Relaxed surfaces of MgSiAs2 (I-42d)

Miller indices refer to the conventional cell with roughly a = 5.9 Å, c = 10.7 Å. A slab's termination, or an adsorbate's site, needn't be the most stable one. Unless it was free, the lattice is the bulk crystal's, which may come from another functional.

A (110) slab (8 As, 4 Mg and 4 Si atoms), relaxed in r2SCAN+rVV10:
16
Lattice="6.7597 0 0 -1.5938 6.5691 0 0 0 20.8924" pbc="T T F"
As -0.656 5.616 6.865
As 3.697 2.718 7.279
Mg 3.204 0.109 7.639
Si 5.821 3.606 7.78
As 0.423 2.417 9.24
Si 2.665 3.204 9.33
Mg -1.48 6.342 9.285
As 2.819 5.545 9.618
As 3.616 2.26 11.275
Mg -0.683 3.058 11.607
Si 1.868 6.488 11.562
As -0.374 5.702 11.652
Si 6.618 0.322 13.112
Mg 2.407 3.394 13.253
As 2.9 6.002 13.614
As 0.141 2.332 14.027

A (110) slab with H2O added as an adsorbate (8 As, 2 H, 4 Mg, 1 O and 4 Si atoms), relaxed in r2SCAN+rVV10 with the first 8 atoms held:
19
Lattice="6.7597 0 0 -1.5938 6.5691 0 0 0 20.8924" pbc="T T F"
As -0.656 5.616 5.615
As 3.697 2.718 6.029
Mg 3.204 0.109 6.389
Si 5.821 3.606 6.53
As 0.423 2.417 7.99
Mg -1.48 6.342 8.035
Si 2.665 3.204 8.08
As 2.819 5.545 8.368
As 3.6 2.284 10.04
Mg -0.664 3.061 10.341
Si 1.863 6.509 10.295
As -0.376 5.707 10.404
Si 6.613 0.326 11.855
Mg 2.611 3.281 12.252
As 2.913 5.961 12.329
As 0.201 2.331 12.751
H 4.755 2.593 13.547
H 3.751 1.446 13.56
O 3.784 2.424 13.642
